Relaxed structures from a DFT study of Cu on Si's site in Si2N2O (Cmc21)

They can include metastable forms, forms that only their symmetry keeps from distorting, and reference structures, such as a clean host or a free molecule. Many lattices were held, and may come from another functional. Learned potentials proposed many of the starting structures, and made any amorphous part.

A supercell with the defect (1 Cu, 64 N, 32 O and 63 Si atoms, charge +1, net moment 4 μB), relaxed in HSE06:
160
Lattice="4.4423 8.2515 -9.7118 -4.4423 -8.2515 -9.7118 -13.327 -2.7505 0" pbc="T T T"
N -1.954 -0.678 -18.669
Si -11.762 -3.579 -17.002
Si -10.451 -0.829 -17
Si -7.308 -0.847 -16.985
Si -1.58 -0.824 -16.998
O -13.334 -3.891 -16.751
O -8.88 -1.166 -16.766
N -11.38 -2.067 -16.251
N -6.378 -2.078 -16.239
N -2.499 -2.069 -16.243
N -6.942 0.663 -16.218
N -1.959 0.683 -16.243
Si -10.461 -4.684 -14.585
Si -7.318 -4.671 -14.562
Si -11.756 -1.91 -14.588
Si -6.011 -1.929 -14.564
Si -2.869 -1.922 -14.572
Si -10.45 0.83 -14.568
Si -1.579 0.832 -14.574
Si -7.313 0.815 -14.544
O -8.896 -4.354 -14.315
O -4.44 -1.606 -14.323
O -8.881 1.145 -14.302
O -0.002 1.146 -14.328
N -10.818 -6.215 -13.855
N -11.388 -3.429 -13.832
N -6.393 -3.432 -13.81
N -2.484 -3.423 -13.811
N -10.829 -0.681 -13.819
N -6.932 -0.69 -13.803
N -1.95 -0.677 -13.817
N -6.39 2.069 -13.811
N -2.501 2.073 -13.82
Si -10.459 -6.404 -12.199
Si -11.81 -3.527 -12.186
Si -10.437 -0.823 -12.153
Si -2.884 1.927 -12.151
Si -7.298 -6.31 -12.127
Si -6.002 -3.576 -12.141
Si -2.863 -3.58 -12.143
Si -7.298 -0.841 -12.13
Si -1.605 -0.824 -12.144
Si -6.024 1.921 -12.135
Si -1.567 4.656 -12.147
Si 1.576 4.669 -12.142
O -8.894 -6.578 -11.881
O -13.347 -3.883 -11.881
O -4.431 -3.906 -11.912
O -8.876 -1.166 -11.9
O -4.452 1.609 -11.902
O 0.005 4.337 -11.9
N -10.963 -4.887 -11.464
N -15.271 -7.569 -11.378
N -11.385 -7.601 -11.399
N -6.911 -4.815 -11.372
N -11.375 -2.069 -11.393
N -6.363 -2.072 -11.379
N -2.486 -2.079 -11.38
N -10.825 0.673 -11.383
N -6.939 0.674 -11.384
N -1.979 0.676 -11.39
N -6.401 3.427 -11.383
N -2.496 3.424 -11.385
N 1.945 6.175 -11.384
Si -16.202 -10.176 -9.711
Si -11.803 -7.502 -9.738
Si -14.926 -7.42 -9.706
Si -6.02 -7.423 -9.712
Cu -10.304 -4.684 -9.747
Si -7.219 -4.624 -9.684
Si -5.959 -1.912 -9.712
Si -2.855 -1.911 -9.71
Si -11.8 -1.829 -9.742
Si -10.439 0.841 -9.714
Si -7.298 0.814 -9.711
Si -1.614 0.837 -9.722
Si -6.021 3.577 -9.713
Si -2.882 3.575 -9.715
Si -1.564 6.297 -9.72
Si 1.576 6.327 -9.713
O -13.337 -7.096 -9.471
O -4.447 -7.103 -9.475
O -4.405 -1.506 -9.488
O -8.871 1.138 -9.462
O -0.038 1.201 -9.526
O -4.45 3.913 -9.479
O -0.001 6.64 -9.472
O -8.687 -4.061 -9.329
N -11.383 -8.966 -8.96
N -15.278 -8.93 -8.957
N -6.931 -6.172 -8.963
N -6.19 -3.445 -8.964
N -6.928 -0.7 -8.965
N -1.918 -0.677 -8.958
N -6.38 2.063 -8.961
N -2.527 2.067 -8.953
N -6.945 4.818 -8.959
N -1.944 4.803 -8.956
N 1.956 4.82 -8.956
N -10.846 -6.292 -8.94
N -2.507 -3.423 -8.947
N -11.444 -3.322 -8.896
N -10.835 -0.671 -8.948
Si -7.302 -6.316 -7.297
Si -5.96 -3.582 -7.273
Si -2.851 -3.576 -7.266
Si -10.451 -0.818 -7.268
Si -7.307 -0.849 -7.299
Si -1.586 -0.816 -7.281
Si -6.02 1.915 -7.29
Si -2.882 1.925 -7.276
Si -1.57 4.662 -7.282
Si 1.575 4.674 -7.284
Si -10.464 -6.346 -7.232
Si -11.773 -3.553 -7.199
O -8.888 -6.641 -7.077
O -13.333 -3.907 -7.054
O -8.884 -1.159 -7.052
O -4.45 1.599 -7.022
O 0.004 4.34 -7.048
O -4.404 -3.912 -6.949
N -6.948 0.666 -6.55
N -15.238 -7.567 -6.532
N -10.848 -4.824 -6.522
N -6.923 -4.815 -6.539
N -11.369 -2.054 -6.49
N -6.376 -2.077 -6.535
N -2.486 -2.063 -6.523
N -10.827 0.685 -6.523
N -1.945 0.689 -6.524
N -6.4 3.426 -6.537
N -2.503 3.431 -6.523
Si -7.307 -4.671 -4.869
Si -6.007 -1.933 -4.865
Si -2.868 -1.921 -4.852
Si -10.456 0.834 -4.851
Si -7.321 0.803 -4.887
Si -10.457 -4.672 -4.838
Si -11.755 -1.908 -4.82
Si -1.579 0.833 -4.847
O -8.883 -4.35 -4.634
O -4.44 -1.6 -4.608
O -8.881 1.144 -4.613
O -0.004 1.153 -4.603
N -11.383 -3.429 -4.092
N -6.385 -3.437 -4.104
N -2.49 -3.431 -4.101
N -10.831 -0.668 -4.084
N -6.944 -0.696 -4.114
N -1.949 -0.677 -4.098
N -2.504 2.073 -4.092
Si -7.322 -0.868 -2.452
Si -11.762 -3.58 -2.419
Si -10.462 -0.828 -2.415
Si -1.581 -0.828 -2.426
O -13.336 -3.892 -2.181
O -8.889 -1.16 -2.178
N -11.384 -2.071 -1.669
N -6.387 -2.085 -1.679
N -1.967 0.676 -1.669

A supercell with the defect (1 Cu, 64 N, 32 O and 63 Si atoms, charge +1, net moment 2 μB), relaxed in HSE06:
160
Lattice="4.4423 8.2515 -9.7118 -4.4423 -8.2515 -9.7118 -13.327 -2.7505 0" pbc="T T T"
N -1.948 -0.683 -18.668
Si -11.76 -3.578 -17.007
Si -10.448 -0.826 -17.003
Si -7.304 -0.841 -16.985
Si -1.577 -0.827 -16.996
O -13.33 -3.893 -16.751
O -8.876 -1.161 -16.769
N -11.379 -2.066 -16.257
N -6.379 -2.076 -16.237
N -2.498 -2.071 -16.242
N -6.939 0.669 -16.221
N -1.955 0.679 -16.24
Si -10.462 -4.687 -14.594
Si -7.321 -4.669 -14.56
Si -11.757 -1.909 -14.594
Si -6.014 -1.929 -14.561
Si -2.871 -1.924 -14.572
Si -10.449 0.831 -14.569
Si -1.578 0.83 -14.571
Si -7.312 0.819 -14.546
O -8.899 -4.352 -14.315
O -4.442 -1.608 -14.322
O -8.88 1.147 -14.305
O -0.001 1.145 -14.326
N -10.81 -6.225 -13.876
N -11.395 -3.433 -13.843
N -6.4 -3.431 -13.804
N -2.49 -3.425 -13.81
N -10.828 -0.683 -13.822
N -6.934 -0.687 -13.804
N -1.952 -0.679 -13.815
N -6.389 2.07 -13.81
N -2.499 2.072 -13.817
Si -10.463 -6.409 -12.219
Si -11.825 -3.531 -12.199
Si -10.439 -0.826 -12.156
Si -7.304 -6.308 -12.12
Si -6.014 -3.579 -12.133
Si -2.874 -3.582 -12.142
Si -7.3 -0.839 -12.131
Si -1.616 -0.825 -12.141
Si -6.025 1.922 -12.135
Si -2.885 1.929 -12.149
Si -1.567 4.659 -12.146
Si 1.576 4.669 -12.142
O -8.9 -6.586 -11.888
O -13.357 -3.884 -11.876
O -4.442 -3.915 -11.909
O -8.877 -1.168 -11.901
O -4.453 1.611 -11.9
O 0.005 4.342 -11.898
N -10.966 -4.888 -11.503
N -15.273 -7.567 -11.379
N -11.39 -7.594 -11.404
N -6.941 -4.807 -11.358
N -11.374 -2.077 -11.398
N -6.365 -2.069 -11.379
N -2.499 -2.08 -11.38
N -10.828 0.67 -11.384
N -6.941 0.675 -11.386
N -1.983 0.677 -11.387
N -6.401 3.428 -11.384
N -2.495 3.427 -11.384
N 1.948 6.175 -11.384
Cu -10.273 -4.693 -9.779
Si -16.197 -10.175 -9.713
Si -11.797 -7.491 -9.739
Si -14.922 -7.416 -9.708
Si -6.013 -7.427 -9.71
Si -7.232 -4.632 -9.659
Si -5.962 -1.913 -9.712
Si -2.859 -1.91 -9.708
Si -11.794 -1.838 -9.744
Si -10.441 0.838 -9.716
Si -7.301 0.814 -9.713
Si -1.613 0.836 -9.721
Si -6.019 3.576 -9.715
Si -2.88 3.578 -9.714
Si -1.562 6.302 -9.72
Si 1.578 6.325 -9.712
O -13.333 -7.086 -9.475
O -4.441 -7.105 -9.476
O -4.409 -1.507 -9.482
O -8.874 1.139 -9.465
O -0.033 1.188 -9.527
O -4.449 3.91 -9.479
O 0.002 6.642 -9.473
O -8.688 -4.113 -9.201
N -11.376 -8.954 -8.96
N -15.271 -8.928 -8.96
N -6.919 -6.181 -8.956
N -6.194 -3.444 -8.964
N -10.834 -0.676 -8.951
N -6.934 -0.702 -8.969
N -1.922 -0.676 -8.957
N -6.38 2.062 -8.966
N -2.519 2.071 -8.951
N -6.941 4.819 -8.962
N -1.947 4.81 -8.955
N 1.953 4.816 -8.957
N -10.825 -6.285 -8.944
N -2.505 -3.421 -8.947
N -11.442 -3.335 -8.899
Si -7.297 -6.319 -7.292
Si -5.961 -3.582 -7.273
Si -2.85 -3.574 -7.267
Si -7.31 -0.851 -7.303
Si -10.453 -0.821 -7.27
Si -1.584 -0.814 -7.28
Si -6.019 1.912 -7.295
Si -2.88 1.926 -7.275
Si -1.572 4.665 -7.28
Si 1.573 4.673 -7.284
Si -10.454 -6.34 -7.232
Si -11.768 -3.556 -7.201
O -8.881 -6.646 -7.067
O -13.331 -3.906 -7.06
O -8.886 -1.16 -7.05
O -4.403 -3.907 -6.952
O -4.449 1.596 -7.027
O 0.001 4.341 -7.049
N -6.951 0.664 -6.559
N -15.238 -7.567 -6.533
N -10.845 -4.823 -6.52
N -6.913 -4.819 -6.534
N -11.372 -2.055 -6.492
N -6.378 -2.077 -6.535
N -2.484 -2.062 -6.522
N -10.83 0.683 -6.524
N -1.944 0.69 -6.521
N -6.396 3.426 -6.546
N -2.505 3.433 -6.521
Si -7.304 -4.672 -4.868
Si -6.008 -1.933 -4.866
Si -2.868 -1.92 -4.851
Si -10.459 0.834 -4.852
Si -7.324 0.8 -4.897
Si -10.454 -4.671 -4.838
Si -11.756 -1.908 -4.822
Si -1.58 0.836 -4.844
O -8.881 -4.35 -4.633
O -4.441 -1.599 -4.609
O -8.883 1.146 -4.618
O -0.005 1.153 -4.601
N -11.382 -3.428 -4.093
N -6.385 -3.435 -4.103
N -2.491 -3.432 -4.102
N -10.832 -0.668 -4.085
N -6.948 -0.696 -4.117
N -1.951 -0.675 -4.096
N -2.503 2.077 -4.085
Si -7.325 -0.866 -2.454
Si -11.762 -3.579 -2.42
Si -10.464 -0.825 -2.417
Si -1.582 -0.825 -2.425
O -13.336 -3.889 -2.182
O -8.891 -1.157 -2.178
N -11.383 -2.07 -1.671
N -6.388 -2.08 -1.679
N -1.968 0.679 -1.666
